Relaxed structures from a DFT study of the etch step (*N)2(*NH)SiF + NH3(g) → (*N)2SiF(NH2)···*NH2 (NH3 adding across the Si-N back bond (to *NH)) on β-Si3N4(0001) with 6.0 NH2 and 6.0 NH per nm²

They can include metastable forms, forms that only their symmetry keeps from distorting, and reference structures, such as a clean host or a free molecule. Many lattices were held, and may come from another functional. Learned potentials proposed many of the starting structures, and made any amorphous part.

A slab (1 F, 46 H, 69 N and 45 Si atoms), relaxed in r2SCAN+rVV10 with the first 60 atoms held:
161
Lattice="13.1581 0 0 -6.5791 11.3953 0 0 0 25" pbc="T T F"
H 10.907 0.976 6
H 6.859 1.361 6
H 1.971 1.461 6
H 4.328 4.775 6
H 0.28 5.159 6
H 8.55 5.26 6
H -2.251 8.573 6
H 6.859 8.958 6
H 1.971 9.058 6
H 4.546 1.866 6.36
H -0.657 2.727 6.36
H 9.269 3.005 6.359
H -2.033 5.664 6.36
H 5.922 6.525 6.36
H 2.689 6.803 6.359
H 4.546 9.463 6.36
H -0.657 10.323 6.36
H -3.89 10.602 6.359
N 8.772 0 7.197
Si 10.487 0.212 7.197
Si 7.731 1.379 7.197
Si 1.52 2.207 7.197
N -0.203 2.392 7.197
N 4.609 2.426 7.197
N 8.752 2.779 7.197
N 2.193 3.798 7.197
Si 3.908 4.011 7.197
Si 1.152 5.177 7.197
Si 8.099 6.006 7.197
N -1.97 6.225 7.197
N 6.376 6.191 7.197
N 2.173 6.577 7.197
N -4.386 7.597 7.197
Si -2.672 7.809 7.197
Si 7.731 8.975 7.197
Si 1.52 9.804 7.197
N -0.203 9.989 7.197
N 4.609 10.023 7.197
N -4.406 10.375 7.197
N 4.386 0 8.649
N 10.985 1.02 8.649
N 1.97 1.372 8.649
N 6.783 1.406 8.649
Si 5.059 1.591 8.649
Si -1.152 2.42 8.649
Si 9.251 3.586 8.649
N -2.193 3.799 8.649
N 4.406 4.818 8.649
N 0.203 5.205 8.649
N 8.549 5.171 8.649
Si -1.52 5.389 8.649
Si 5.427 6.218 8.649
Si 2.672 7.384 8.649
N 4.386 7.597 8.649
N -2.173 8.617 8.649
N 1.97 8.969 8.649
N 6.782 9.003 8.649
Si 5.059 9.188 8.649
Si -1.152 10.017 8.649
Si -3.908 11.183 8.649
Si 10.506 0.201 10.1
Si 7.75 1.372 10.09
Si 1.498 2.192 10.132
N -0.222 2.394 10.082
N 4.623 2.421 10.09
N 8.758 2.784 10.088
N 2.188 3.785 10.141
Si 3.904 4.004 10.103
Si 1.16 5.181 10.101
Si 8.081 6.011 10.097
N -1.96 6.217 10.093
N 6.356 6.191 10.097
N 2.183 6.584 10.09
N -4.387 7.599 10.132
Si -2.666 7.801 10.101
Si 7.74 8.991 10.1
Si 1.508 9.797 10.103
N -0.218 9.989 10.096
N 4.628 10.011 10.099
N -4.388 10.386 10.099
N 2.209 11.383 10.129
N 6.814 1.369 11.534
Si 5.104 1.605 11.542
Si -1.154 2.439 11.541
Si 9.239 3.605 11.537
N 4.367 4.829 11.549
N 8.53 5.176 11.546
Si -1.498 5.391 11.55
N 11.003 1.017 11.552
N 1.9 1.341 11.6
N 10.951 3.811 11.637
N 0.219 5.22 11.553
Si 5.404 6.206 11.555
Si 2.667 7.38 11.558
N -2.171 8.608 11.557
N 1.949 8.957 11.556
N 6.796 9.012 11.558
Si 5.076 9.19 11.564
Si -1.165 10.017 11.556
Si -3.908 11.198 11.568
N 4.39 0.02 11.659
N 4.385 7.606 11.661
N -0.137 2.558 12.881
N 4.752 2.554 12.907
N 8.716 2.73 12.911
N 6.418 6.203 12.933
N -2.008 6.251 12.936
N 2.183 6.479 12.931
N -0.161 10.008 12.942
N 4.574 10.074 12.95
N -4.401 10.295 12.948
Si 10.464 0.246 13.002
Si 7.718 1.348 13.005
Si 3.899 4.023 13.023
Si 1.16 5.104 13.012
Si 8.11 5.991 13.01
Si -2.675 7.82 13.016
Si 7.73 8.923 13.011
Si 1.533 9.791 13.013
Si 1.536 2.089 13.159
N 2.194 3.73 13.238
N 8.781 7.572 13.184
N 2.19 11.381 13.175
H -0.437 3.29 13.527
H 4.451 1.921 13.64
H -2.416 5.614 13.62
H 2.946 6.433 13.609
H 6.077 6.869 13.626
H 4.118 9.44 13.611
H -3.653 10.27 13.642
H -0.505 10.682 13.626
H 9.384 2.829 13.666
F 2.825 1.435 14.066
H -5.529 11.324 14.163
H 11.408 2.01 14.305
N 10.938 1.122 14.432
N 6.764 1.287 14.446
N 4.318 4.939 14.435
N 0.142 5.088 14.421
N 8.655 5.15 14.429
N -2.239 8.715 14.43
N 6.724 8.854 14.414
N 2.108 8.952 14.409
H -0.487 5.873 14.529
H 1.822 7.988 14.523
H 6 9.549 14.533
N 0.711 0.82 14.555
H 8.214 4.257 14.609
H 5.298 5.13 14.592
H -1.256 8.919 14.557
H -0.308 0.788 14.652
H 6.176 2.075 14.673
H 10.222 1.191 15.143
H 7.239 0.924 15.261
H 3.859 4.619 15.277
H 0.649 4.903 15.278
H 8.627 5.73 15.259
H -2.66 8.375 15.285
H 7.199 8.648 15.282
H 2.058 9.466 15.278
H 1.155 0.914 15.463

A slab (1 F, 46 H, 69 N and 45 Si atoms), relaxed in r2SCAN+rVV10 with the first 60 atoms held:
161
Lattice="13.1581 0 0 -6.5791 11.3953 0 0 0 25" pbc="T T F"
H 10.907 0.976 6
H 6.859 1.361 6
H 1.971 1.461 6
H 4.328 4.775 6
H 0.28 5.159 6
H 8.55 5.26 6
H -2.251 8.573 6
H 6.859 8.958 6
H 1.971 9.058 6
H 4.546 1.866 6.36
H -0.657 2.727 6.36
H 9.269 3.005 6.359
H -2.033 5.664 6.36
H 5.922 6.525 6.36
H 2.689 6.803 6.359
H 4.546 9.463 6.36
H -0.657 10.323 6.36
H -3.89 10.602 6.359
N 8.772 0 7.197
Si 10.487 0.212 7.197
Si 7.731 1.379 7.197
Si 1.52 2.207 7.197
N -0.203 2.392 7.197
N 4.609 2.426 7.197
N 8.752 2.779 7.197
N 2.193 3.798 7.197
Si 3.908 4.011 7.197
Si 1.152 5.177 7.197
Si 8.099 6.006 7.197
N -1.97 6.225 7.197
N 6.376 6.191 7.197
N 2.173 6.577 7.197
N -4.386 7.597 7.197
Si -2.672 7.809 7.197
Si 7.731 8.975 7.197
Si 1.52 9.804 7.197
N -0.203 9.989 7.197
N 4.609 10.023 7.197
N -4.406 10.375 7.197
N 4.386 0 8.649
N 10.985 1.02 8.649
N 1.97 1.372 8.649
N 6.783 1.406 8.649
Si 5.059 1.591 8.649
Si -1.152 2.42 8.649
Si 9.251 3.586 8.649
N -2.193 3.799 8.649
N 4.406 4.818 8.649
N 0.203 5.205 8.649
N 8.549 5.171 8.649
Si -1.52 5.389 8.649
Si 5.427 6.218 8.649
Si 2.672 7.384 8.649
N 4.386 7.597 8.649
N -2.173 8.617 8.649
N 1.97 8.969 8.649
N 6.782 9.003 8.649
Si 5.059 9.188 8.649
Si -1.152 10.017 8.649
Si -3.908 11.183 8.649
N 8.773 0.001 10.132
Si 10.494 0.199 10.102
Si 7.74 1.39 10.101
Si 1.507 2.215 10.087
N -0.219 2.39 10.098
N 4.616 2.414 10.095
N 8.761 2.793 10.095
N 2.192 3.803 10.121
Si 3.913 4.001 10.101
Si 1.158 5.193 10.101
Si 8.085 6.006 10.102
N -1.963 6.211 10.094
N 6.36 6.187 10.095
N 2.18 6.593 10.095
N -4.386 7.596 10.129
Si -2.666 7.797 10.102
Si 7.737 8.984 10.102
Si 1.505 9.805 10.102
N -0.22 9.991 10.095
N 4.619 10.01 10.095
N -4.401 10.388 10.095
N 1.969 1.385 11.534
N 10.991 1 11.559
N 6.794 1.417 11.555
Si 5.075 1.586 11.553
Si -1.162 2.403 11.562
Si 9.249 3.603 11.557
N 4.41 4.8 11.556
N 0.213 5.217 11.554
N 8.536 5.176 11.556
Si -1.506 5.388 11.559
Si 5.417 6.204 11.559
Si 2.668 7.403 11.555
N 4.387 7.595 11.646
N -2.172 8.603 11.555
N 1.953 8.975 11.555
N 6.794 9.007 11.553
Si 5.077 9.181 11.556
Si -1.167 10.005 11.557
Si -3.915 11.194 11.556
N 4.383 0.002 11.651
N -2.188 3.796 11.656
N 4.564 2.46 12.934
N 8.753 2.725 12.937
N 6.42 6.206 12.942
N -2.013 6.259 12.937
N 2.169 6.532 12.936
N -0.159 10.014 12.936
N 4.562 10.047 12.936
N -4.439 10.344 12.932
Si 10.475 0.222 13.021
Si 7.725 1.363 13.016
Si 1.539 2.24 12.953
N -0.15 2.402 12.953
Si 3.897 4.034 13.025
Si 1.139 5.172 13.017
Si 8.118 6.011 13.019
Si -2.685 7.832 13.023
Si 7.718 8.967 13.022
Si 1.535 9.803 13.019
N 2.191 3.804 13.145
N -4.389 7.602 13.179
N 2.19 11.393 13.183
H 9.511 2.677 13.62
H -0.47 3.105 13.624
H -2.421 5.628 13.628
H 2.925 6.486 13.621
H 6.081 6.884 13.626
H 4.157 9.412 13.625
H -0.515 10.667 13.633
H 4.311 1.832 13.689
H -3.787 10.431 13.707
F 2.021 1.426 14.265
N 10.912 1.128 14.426
N 6.729 1.313 14.434
N 4.291 4.911 14.445
N 0.169 5.071 14.44
N 8.687 5.179 14.424
N -2.237 8.72 14.435
N 6.716 8.879 14.428
N 2.093 8.974 14.428
H 11.895 1.319 14.565
H 6.154 2.125 14.613
H 8.375 4.226 14.556
H -0.495 5.817 14.6
H 1.783 8.022 14.568
H -1.251 8.886 14.585
H 6.078 9.652 14.572
H 5.247 5.153 14.656
H 10.475 0.806 15.28
H 7.238 1.048 15.268
H 3.719 4.729 15.262
H 0.727 4.877 15.267
H 8.621 5.713 15.28
H -2.69 8.406 15.283
H 7.231 8.677 15.276
H 2.045 9.512 15.283
H 2.168 2.835 15.904
N 2.153 3.537 16.641
H 1.294 3.383 17.16
H 2.908 3.303 17.279

A slab (1 F, 46 H, 69 N and 45 Si atoms), relaxed in r2SCAN+rVV10 with the first 60 atoms held:
161
Lattice="13.1581 0 0 -6.5791 11.3953 0 0 0 25" pbc="T T F"
H 10.907 0.976 6
H 6.859 1.361 6
H 1.971 1.461 6
H 4.328 4.775 6
H 0.28 5.159 6
H 8.55 5.26 6
H -2.251 8.573 6
H 6.859 8.958 6
H 1.971 9.058 6
H 4.546 1.866 6.36
H -0.657 2.727 6.36
H 9.269 3.005 6.359
H -2.033 5.664 6.36
H 5.922 6.525 6.36
H 2.689 6.803 6.359
H 4.546 9.463 6.36
H -0.657 10.323 6.36
H -3.89 10.602 6.359
N 8.772 0 7.197
Si 10.487 0.212 7.197
Si 7.731 1.379 7.197
Si 1.52 2.207 7.197
N -0.203 2.392 7.197
N 4.609 2.426 7.197
N 8.752 2.779 7.197
N 2.193 3.798 7.197
Si 3.908 4.011 7.197
Si 1.152 5.177 7.197
Si 8.099 6.006 7.197
N -1.97 6.225 7.197
N 6.376 6.191 7.197
N 2.173 6.577 7.197
N -4.386 7.597 7.197
Si -2.672 7.809 7.197
Si 7.731 8.975 7.197
Si 1.52 9.804 7.197
N -0.203 9.989 7.197
N 4.609 10.023 7.197
N -4.406 10.375 7.197
N 4.386 0 8.649
N 10.985 1.02 8.649
N 1.97 1.372 8.649
N 6.783 1.406 8.649
Si 5.059 1.591 8.649
Si -1.152 2.42 8.649
Si 9.251 3.586 8.649
N -2.193 3.799 8.649
N 4.406 4.818 8.649
N 0.203 5.205 8.649
N 8.549 5.171 8.649
Si -1.52 5.389 8.649
Si 5.427 6.218 8.649
Si 2.672 7.384 8.649
N 4.386 7.597 8.649
N -2.173 8.617 8.649
N 1.97 8.969 8.649
N 6.782 9.003 8.649
Si 5.059 9.188 8.649
Si -1.152 10.017 8.649
Si -3.908 11.183 8.649
N 8.77 0.001 10.131
Si 10.491 0.198 10.1
Si 7.737 1.392 10.102
Si 1.51 2.217 10.087
N -0.217 2.39 10.096
N 4.615 2.414 10.095
N 8.762 2.793 10.096
N 2.192 3.805 10.125
Si 3.914 4.002 10.104
Si 1.157 5.195 10.105
Si 8.085 6.006 10.101
N -1.96 6.209 10.096
N 6.36 6.186 10.094
N 2.179 6.594 10.095
N -4.385 7.596 10.129
Si -2.664 7.796 10.103
Si 7.737 8.984 10.102
Si 1.504 9.805 10.102
N -0.22 9.991 10.095
N 4.618 10.011 10.093
N -4.402 10.389 10.095
N 1.968 1.388 11.535
N 4.382 0 11.648
N 10.985 1.001 11.555
N 6.792 1.42 11.556
Si 5.071 1.585 11.554
Si -1.166 2.4 11.552
Si 9.249 3.603 11.557
N 4.408 4.8 11.559
N 0.219 5.218 11.563
N 8.537 5.177 11.555
Si -1.5 5.389 11.562
Si 5.415 6.205 11.557
Si 2.669 7.405 11.555
N 4.387 7.597 11.642
N -2.17 8.602 11.554
N 1.953 8.977 11.556
N 6.795 9.011 11.552
Si 5.078 9.182 11.554
Si -1.167 10.006 11.556
Si -3.915 11.195 11.555
N -2.186 3.795 11.662
N -0.148 2.384 12.941
N 4.546 2.453 12.93
N 8.753 2.725 12.936
N 6.424 6.221 12.934
N -2.027 6.256 12.938
N 2.172 6.536 12.935
N -0.159 10.015 12.934
N 4.562 10.047 12.934
N -4.44 10.346 12.933
Si 10.472 0.22 13.017
Si 7.721 1.364 13.018
Si 1.545 2.238 12.958
Si 3.902 4.037 13.036
Si 1.151 5.179 13.036
Si 8.117 6.017 13.014
Si -2.686 7.837 13.023
Si 7.717 8.97 13.023
Si 1.534 9.803 13.022
N 8.767 0.001 13.185
N 2.188 3.803 13.171
N -4.389 7.607 13.179
H 9.504 2.688 13.625
H -0.551 2.99 13.648
H -2.476 5.628 13.607
H 2.911 6.506 13.64
H 6.083 6.898 13.618
H 4.155 9.412 13.622
H -0.518 10.665 13.633
H 4.308 1.828 13.693
H -3.79 10.437 13.709
F 2.004 1.419 14.271
N 10.927 1.116 14.43
N 6.725 1.316 14.433
N 4.343 4.916 14.437
N 8.685 5.18 14.42
N -2.234 8.722 14.434
N 6.715 8.88 14.427
N 2.09 8.975 14.43
H 8.354 4.232 14.548
N 0.256 5.245 14.504
H 5.319 5.153 14.547
H -0.561 5.842 14.515
H 11.92 1.198 14.605
H 6.142 2.122 14.621
H 1.772 8.028 14.587
H -1.248 8.885 14.586
H 6.07 9.645 14.575
H 0.108 4.413 15.055
H 10.447 0.805 15.266
H 7.219 1.034 15.27
H 3.924 4.585 15.305
H 8.599 5.714 15.275
H -2.689 8.41 15.282
H 7.221 8.666 15.276
H 2.058 9.521 15.281
H 2.23 2.947 15.947
H 1.857 4.5 16.277
N 2.451 3.725 16.563
H 2.184 3.461 17.504

A slab (1 F, 46 H, 69 N and 45 Si atoms), relaxed in r2SCAN+rVV10 with the first 60 atoms held:
161
Lattice="13.1581 0 0 -6.5791 11.3953 0 0 0 25" pbc="T T F"
H 10.907 0.976 6
H 6.859 1.361 6
H 1.971 1.461 6
H 4.328 4.775 6
H 0.28 5.159 6
H 8.55 5.26 6
H -2.251 8.573 6
H 6.859 8.958 6
H 1.971 9.058 6
H 4.546 1.866 6.36
H -0.657 2.727 6.36
H 9.269 3.005 6.359
H -2.033 5.664 6.36
H 5.922 6.525 6.36
H 2.689 6.803 6.359
H 4.546 9.463 6.36
H -0.657 10.323 6.36
H -3.89 10.602 6.359
N 8.772 0 7.197
Si 10.487 0.212 7.197
Si 7.731 1.379 7.197
Si 1.52 2.207 7.197
N -0.203 2.392 7.197
N 4.609 2.426 7.197
N 8.752 2.779 7.197
N 2.193 3.798 7.197
Si 3.908 4.011 7.197
Si 1.152 5.177 7.197
Si 8.099 6.006 7.197
N -1.97 6.225 7.197
N 6.376 6.191 7.197
N 2.173 6.577 7.197
N -4.386 7.597 7.197
Si -2.672 7.809 7.197
Si 7.731 8.975 7.197
Si 1.52 9.804 7.197
N -0.203 9.989 7.197
N 4.609 10.023 7.197
N -4.406 10.375 7.197
N 4.386 0 8.649
N 10.985 1.02 8.649
N 1.97 1.372 8.649
N 6.783 1.406 8.649
Si 5.059 1.591 8.649
Si -1.152 2.42 8.649
Si 9.251 3.586 8.649
N -2.193 3.799 8.649
N 4.406 4.818 8.649
N 0.203 5.205 8.649
N 8.549 5.171 8.649
Si -1.52 5.389 8.649
Si 5.427 6.218 8.649
Si 2.672 7.384 8.649
N 4.386 7.597 8.649
N -2.173 8.617 8.649
N 1.97 8.969 8.649
N 6.782 9.003 8.649
Si 5.059 9.188 8.649
Si -1.152 10.017 8.649
Si -3.908 11.183 8.649
N 8.771 0 10.128
Si 10.492 0.2 10.103
Si 7.739 1.391 10.1
Si 1.508 2.215 10.087
N -0.218 2.388 10.099
N 4.616 2.415 10.094
N 8.762 2.793 10.095
N 2.192 3.804 10.124
Si 3.913 4.002 10.1
Si 1.158 5.193 10.102
Si 8.087 6.005 10.102
N -1.962 6.209 10.096
N 6.361 6.188 10.094
N 2.181 6.593 10.095
N -4.386 7.596 10.129
Si -2.665 7.795 10.102
Si 7.737 8.984 10.101
Si 1.505 9.806 10.101
N -0.221 9.99 10.095
N 4.617 10.01 10.094
N -4.401 10.39 10.096
N 1.978 1.39 11.532
N 10.984 1 11.558
N 6.791 1.42 11.552
Si 5.073 1.586 11.552
Si -1.158 2.394 11.568
Si 9.253 3.6 11.557
N 4.409 4.803 11.554
N 0.215 5.216 11.555
N 8.539 5.174 11.555
Si -1.504 5.383 11.56
Si 5.418 6.208 11.556
Si 2.667 7.403 11.557
N 4.386 7.598 11.65
N -2.172 8.603 11.554
N 1.952 8.975 11.554
N 6.794 9.01 11.553
Si 5.075 9.187 11.557
Si -1.166 10.005 11.556
Si -3.916 11.197 11.557
N 4.383 0 11.653
N -2.184 3.79 11.66
N 4.56 2.46 12.932
N 8.752 2.727 12.938
N 6.424 6.212 12.937
N -2.015 6.257 12.936
N 2.166 6.53 12.938
N -0.16 10.012 12.937
N 4.568 10.054 12.941
N -4.44 10.345 12.939
Si 10.476 0.23 13.03
Si 7.723 1.364 13.011
Si 1.547 2.236 12.959
N -0.14 2.363 12.952
Si 3.897 4.034 13.018
Si 1.136 5.17 13.021
Si 8.121 6.01 13.016
Si -2.683 7.83 13.02
Si 7.719 8.964 13.018
Si 1.535 9.807 13.016
N 8.765 0.001 13.168
N 2.191 3.807 13.164
N -4.387 7.602 13.179
H 9.516 2.674 13.615
H -2.423 5.624 13.626
H 2.918 6.492 13.628
H 6.091 6.9 13.614
H 4.151 9.42 13.624
H -0.509 10.678 13.627
H 4.284 1.83 13.677
H -0.517 2.962 13.686
H -3.75 10.39 13.686
F 2.085 1.424 14.246
N 10.873 1.125 14.449
N 6.725 1.308 14.427
N 4.334 4.926 14.427
N 0.148 5.083 14.429
N 8.684 5.179 14.423
N -2.237 8.722 14.431
N 6.712 8.866 14.421
N 2.099 8.98 14.424
H 6.139 2.112 14.605
H 8.385 4.222 14.551
H 5.311 5.148 14.56
H -0.519 5.823 14.6
H 1.778 8.033 14.574
H -1.253 8.908 14.567
H 6.039 9.607 14.563
H 11.828 1.111 14.801
H 10.256 0.889 15.217
H 7.227 1.04 15.264
H 3.895 4.618 15.284
H 0.618 4.788 15.274
H 8.62 5.71 15.282
H -2.67 8.39 15.283
H 7.21 8.645 15.274
H 2.069 9.525 15.276
H -5.768 11.342 15.39
N 0.282 0.346 16.161
H 0.911 0.998 16.617
H 6.671 10.996 16.823

A slab (1 F, 46 H, 69 N and 45 Si atoms), relaxed in r2SCAN+rVV10 with the first 60 atoms held:
161
Lattice="13.1581 0 0 -6.5791 11.3953 0 0 0 25" pbc="T T F"
H 10.907 0.976 6
H 6.859 1.361 6
H 1.971 1.461 6
H 4.328 4.775 6
H 0.28 5.159 6
H 8.55 5.26 6
H -2.251 8.573 6
H 6.859 8.958 6
H 1.971 9.058 6
H 4.546 1.866 6.36
H -0.657 2.727 6.36
H 9.269 3.005 6.359
H -2.033 5.664 6.36
H 5.922 6.525 6.36
H 2.689 6.803 6.359
H 4.546 9.463 6.36
H -0.657 10.323 6.36
H -3.89 10.602 6.359
N 8.772 0 7.197
Si 10.487 0.212 7.197
Si 7.731 1.379 7.197
Si 1.52 2.207 7.197
N -0.203 2.392 7.197
N 4.609 2.426 7.197
N 8.752 2.779 7.197
N 2.193 3.798 7.197
Si 3.908 4.011 7.197
Si 1.152 5.177 7.197
Si 8.099 6.006 7.197
N -1.97 6.225 7.197
N 6.376 6.191 7.197
N 2.173 6.577 7.197
N -4.386 7.597 7.197
Si -2.672 7.809 7.197
Si 7.731 8.975 7.197
Si 1.52 9.804 7.197
N -0.203 9.989 7.197
N 4.609 10.023 7.197
N -4.406 10.375 7.197
N 4.386 0 8.649
N 10.985 1.02 8.649
N 1.97 1.372 8.649
N 6.783 1.406 8.649
Si 5.059 1.591 8.649
Si -1.152 2.42 8.649
Si 9.251 3.586 8.649
N -2.193 3.799 8.649
N 4.406 4.818 8.649
N 0.203 5.205 8.649
N 8.549 5.171 8.649
Si -1.52 5.389 8.649
Si 5.427 6.218 8.649
Si 2.672 7.384 8.649
N 4.386 7.597 8.649
N -2.173 8.617 8.649
N 1.97 8.969 8.649
N 6.782 9.003 8.649
Si 5.059 9.188 8.649
Si -1.152 10.017 8.649
Si -3.908 11.183 8.649
Si 10.501 0.189 10.097
Si 7.749 1.37 10.09
N -0.221 2.403 10.085
N 4.627 2.423 10.091
N 8.761 2.782 10.088
N 2.192 3.782 10.132
Si 3.907 4.002 10.098
Si 1.162 5.17 10.097
Si 8.081 6.015 10.096
N -1.947 6.223 10.093
N 6.359 6.19 10.092
N 2.17 6.585 10.091
N -4.382 7.599 10.127
Si -2.663 7.806 10.104
Si 7.745 8.994 10.102
Si 1.501 9.795 10.103
N -0.221 9.991 10.097
N 4.628 10.008 10.096
N -4.395 10.398 10.105
N 2.207 11.381 10.124
Si 1.509 2.185 10.153
N 6.822 1.376 11.538
Si 5.109 1.609 11.546
Si -1.213 2.434 11.478
Si 9.224 3.611 11.538
N 4.369 4.834 11.537
N 8.517 5.177 11.549
Si -1.497 5.399 11.549
Si 5.407 6.205 11.549
Si 5.086 9.168 11.548
N 4.385 0.032 11.648
N 11.002 0.995 11.565
N 1.88 1.364 11.637
N 10.94 3.819 11.615
N 0.221 5.163 11.56
Si 2.663 7.385 11.554
N 4.379 7.595 11.643
N -2.171 8.61 11.558
N 1.943 8.958 11.558
N 6.798 8.987 11.55
Si -1.177 10.027 11.558
Si -3.925 11.218 11.586
N -0.23 2.494 12.928
N 4.795 2.579 12.912
N 8.752 2.718 12.917
N 6.408 6.203 12.935
N -2.014 6.255 12.93
N 2.179 6.49 12.934
N -0.167 10.014 12.94
N 4.58 10.033 12.931
N -4.429 10.299 12.931
Si 10.465 0.183 13.014
Si 7.728 1.352 13.009
Si 3.918 4.03 13.01
Si 1.193 5.1 13.007
Si 8.101 6.001 13.013
Si -2.686 7.834 13.023
Si 7.721 8.943 13.021
Si 1.524 9.791 13.016
N 2.218 3.722 13.205
N 8.771 7.577 13.183
N 2.19 11.382 13.165
Si 1.623 2.064 13.303
H -0.399 3.395 13.413
H -0.75 1.868 13.559
H -2.435 5.62 13.608
H 2.944 6.449 13.611
H 6.069 6.881 13.62
H 4.177 9.396 13.62
H -0.525 10.662 13.64
H 4.521 1.948 13.657
H 9.414 2.85 13.673
H -3.831 10.453 13.735
F 2.954 1.222 13.926
N 0.136 5.016 14.379
N 4.301 4.952 14.427
N 8.649 5.15 14.426
N -2.229 8.689 14.448
N 6.718 8.847 14.43
N 2.097 8.961 14.416
N 11.024 0.97 14.456
N 6.791 1.297 14.459
H -0.523 5.775 14.501
H 8.207 4.258 14.608
H 5.274 5.159 14.604
H 1.801 8.005 14.555
H -1.245 8.872 14.59
H 6.096 9.628 14.587
H 6.217 2.088 14.711
H 11.871 0.622 14.897
N 0.909 1.621 14.887
H 10.34 1.229 15.151
H 0.592 4.761 15.245
H 7.254 0.893 15.261
H 0.192 2.215 15.284
H 3.825 4.636 15.262
H 8.624 5.728 15.258
H -2.671 8.36 15.296
H 7.247 8.647 15.271
H 2.086 9.491 15.277
H 1.58 1.372 15.599

A slab (1 F, 46 H, 69 N and 45 Si atoms), relaxed in r2SCAN+rVV10 with the first 60 atoms held:
161
Lattice="13.1581 0 0 -6.5791 11.3953 0 0 0 25" pbc="T T F"
H 10.907 0.976 6
H 6.859 1.361 6
H 1.971 1.461 6
H 4.328 4.775 6
H 0.28 5.159 6
H 8.55 5.26 6
H -2.251 8.573 6
H 6.859 8.958 6
H 1.971 9.058 6
H 4.546 1.866 6.36
H -0.657 2.727 6.36
H 9.268 3.005 6.359
H -2.033 5.664 6.36
H 5.922 6.525 6.36
H 2.69 6.803 6.359
H 4.546 9.463 6.36
H -0.657 10.323 6.36
H -3.89 10.602 6.359
N 8.772 0 7.197
Si 10.487 0.212 7.197
Si 7.731 1.378 7.197
Si 1.52 2.207 7.197
N -0.203 2.392 7.197
N 4.609 2.426 7.197
N 8.752 2.779 7.197
N 2.193 3.798 7.197
Si 3.908 4.011 7.197
Si 1.152 5.177 7.197
Si 8.099 6.006 7.197
N -1.97 6.225 7.197
N 6.376 6.19 7.197
N 2.173 6.577 7.197
N -4.386 7.597 7.197
Si -2.672 7.809 7.197
Si 7.731 8.975 7.197
Si 1.52 9.804 7.197
N -0.203 9.989 7.197
N 4.609 10.023 7.197
N -4.406 10.375 7.197
N 4.386 0 8.649
N 10.985 1.02 8.649
N 1.97 1.372 8.649
N 6.782 1.406 8.649
Si 5.059 1.591 8.649
Si -1.152 2.42 8.649
Si 9.251 3.586 8.649
N -2.193 3.798 8.649
N 4.406 4.818 8.649
N 0.203 5.205 8.649
N 8.549 5.171 8.649
Si -1.52 5.39 8.649
Si 5.427 6.218 8.649
Si 2.672 7.384 8.649
N 4.386 7.597 8.649
N -2.173 8.617 8.649
N 1.97 8.969 8.649
N 6.782 9.003 8.649
Si 5.059 9.188 8.649
Si -1.152 10.017 8.649
Si -3.908 11.183 8.649
Si 10.501 0.189 10.098
Si 7.749 1.37 10.09
N -0.221 2.403 10.085
N 4.627 2.423 10.092
N 8.761 2.782 10.089
N 2.192 3.782 10.132
Si 3.907 4.002 10.099
Si 1.162 5.17 10.097
Si 8.081 6.015 10.096
N -1.947 6.223 10.093
N 6.358 6.19 10.092
N 2.17 6.585 10.091
N -4.382 7.599 10.126
Si -2.663 7.806 10.105
Si 7.745 8.994 10.102
Si 1.501 9.795 10.104
N -0.221 9.991 10.097
N 4.628 10.007 10.096
N -4.396 10.398 10.105
N 2.207 11.381 10.125
Si 1.509 2.185 10.153
N 6.822 1.377 11.539
Si 5.109 1.609 11.547
Si -1.213 2.434 11.478
Si 9.224 3.612 11.538
N 4.369 4.833 11.538
N 8.518 5.178 11.549
Si -1.497 5.399 11.549
Si 5.407 6.205 11.549
Si 5.086 9.167 11.548
N 4.385 0.032 11.648
N 11.002 0.995 11.566
N 1.881 1.364 11.637
N 10.94 3.819 11.616
N 0.221 5.163 11.561
Si 2.663 7.384 11.555
N 4.379 7.595 11.643
N -2.171 8.61 11.558
N 1.943 8.958 11.558
N 6.797 8.986 11.55
Si -1.177 10.027 11.558
Si -3.925 11.218 11.586
N -0.229 2.495 12.928
N 4.796 2.578 12.913
N 8.752 2.719 12.918
N 6.408 6.203 12.935
N -2.014 6.257 12.931
N 2.179 6.49 12.934
N -0.167 10.013 12.94
N 4.58 10.031 12.93
N -4.431 10.3 12.931
Si 10.466 0.182 13.015
Si 7.728 1.352 13.009
Si 3.918 4.03 13.01
Si 1.193 5.1 13.007
Si 8.101 6.002 13.013
Si -2.687 7.835 13.023
Si 7.72 8.943 13.021
Si 1.524 9.791 13.017
N 2.218 3.722 13.206
N 8.77 7.578 13.183
N 2.19 11.382 13.165
Si 1.623 2.064 13.303
H -0.399 3.395 13.413
H -0.748 1.868 13.559
H -2.436 5.622 13.609
H 2.944 6.449 13.611
H 6.069 6.881 13.62
H 4.178 9.395 13.62
H -0.526 10.659 13.642
H 4.522 1.947 13.658
H 9.418 2.845 13.672
H -3.832 10.455 13.735
F 2.954 1.22 13.926
N 0.136 5.016 14.38
N 4.302 4.952 14.428
N 8.649 5.153 14.427
N -2.23 8.692 14.447
N 6.718 8.848 14.43
N 2.096 8.961 14.416
N 11.023 0.968 14.457
N 6.791 1.298 14.46
H -0.524 5.774 14.501
H 8.21 4.259 14.609
H 5.275 5.158 14.605
H 1.798 8.005 14.556
H -1.247 8.868 14.597
H 6.097 9.63 14.588
H 6.221 2.091 14.712
H 11.877 0.628 14.892
N 0.907 1.619 14.886
H 10.339 1.214 15.157
H 0.593 4.763 15.246
H 7.257 0.896 15.261
H 0.196 2.218 15.285
H 3.827 4.635 15.263
H 8.625 5.73 15.259
H -2.688 8.383 15.293
H 7.245 8.645 15.271
H 2.088 9.491 15.277
H 1.579 1.368 15.597
